Relaxed crystal structures

AgAl3As2Se2 (P-4m2), relaxed in r2SCAN+rVV10:
{"group": "P-4m2", "cell": {"a": 3.976, "c": 11.91}, "sites": [["Ag", "1a", 0, 0, 0], ["Al", "1d", 0, 0, 0.5], ["Al", "2f", 0.5, 0.5, 0.2615], ["As", "2g", 0, 0.5, 0.3803], ["Se", "2g", 0, 0.5, 0.8545]]}

AgAlGeSe4 (I-4), relaxed in r2SCAN+rVV10:
{"group": "I-4", "cell": {"a": 5.382, "c": 12.004}, "sites": [["Al", "2a", 0, 0, 0], ["Ge", "2b", 0, 0, 0.5], ["Ag", "2c", 0, 0.5, 0.25], ["Se", "8g", 0.2789, 0.2272, 0.1215]]}
